Relaxed structures: RbMgH3

One point defect at a time was put into RbMgH3: H vacancy; Mg interstitial. The perfect cell has 40 atoms. Its lattice was held, and the atoms relaxed.

RbMgH3 (Pm-3m), relaxed in PBEsol (VASP):
{"group": "Pm-3m", "cell": {"a": 4.066}, "sites": [["H", "3c", 0, 0.5, 0.5], ["Mg", "1b", 0.5, 0.5, 0.5], ["Rb", "1a", 0, 0, 0]]}

A neutral H vacancy in RbMgH3 (Pm-3m), 40-atom cell, spin-polarized, relaxed in PBEsol (VASP):
{"group": "P4/mmm", "cell": {"a": 8.133, "c": 8.133}, "sites": [["H", "1b", 0, 0, 0.5], ["H", "1c", 0.5, 0.5, 0], ["H", "1d", 0.5, 0.5, 0.5], ["H", "2e", 0, 0.5, 0.5], ["H", "2f", 0, 0.5, 0], ["H", "8s", 0, 0.2496, 0.2496], ["H", "8t", 0.2502, 0.5, 0.25], ["Mg", "2g", 0, 0, 0.257], ["Mg", "2h", 0.5, 0.5, 0.2496], ["Mg", "4i", 0, 0.5, 0.2502], ["Rb", "4j", 0.2514, 0.2514, 0], ["Rb", "4k", 0.2515, 0.2515, 0.5]]}

A neutral Mg interstitial in RbMgH3 (Pm-3m), 40-atom cell, relaxed in PBEsol (VASP):
41
Lattice="8.1326 0 0 0 8.1326 0 0 0 8.1326" pbc="T T T"
Mg 2.694 2.688 1.214
H 4.306 2.243 1.86
H 2.249 4.301 1.86
Mg 6.081 2.046 2.011
H 6.161 4.098 1.972
H 8.113 6.044 2.017
Mg 2.051 6.076 2.011
Mg 6.113 6.108 2.005
H 4.104 6.155 1.972
H 6.049 8.108 2.017
H 7.757 1.766 2.501
H 1.772 7.751 2.501
Mg 1.307 1.302 2.63
Rb 4.051 0.001 4.029
Rb 0.007 4.046 4.029
Rb 4.068 4.062 4.017
H 6.016 2.016 4.09
H 2.022 6.01 4.09
H 6.063 6.057 4.055
H 1.947 1.942 4.202
Rb 7.896 7.89 4.302
Mg 2.04 2.035 6.01
H 4.126 2.042 5.985
H 2.047 4.121 5.985
H 6.164 4.093 6.035
H 4.098 6.158 6.035
H 0 2.009 6.111
Mg 6.096 2.038 6.06
Mg 2.044 6.091 6.06
Mg 6.11 6.105 6.073
H 8.121 6.064 6.132
H 2.014 8.127 6.111
H 6.07 8.116 6.132
H 2.522 2.517 7.634
Rb 4.343 4.338 7.881
Rb 4.081 0.039 8.087
H 6.169 2.063 8.093
Rb 0.045 4.076 8.087
H 2.068 6.163 8.093
H 6.163 6.158 8.089
Rb 8.118 8.113 8.123
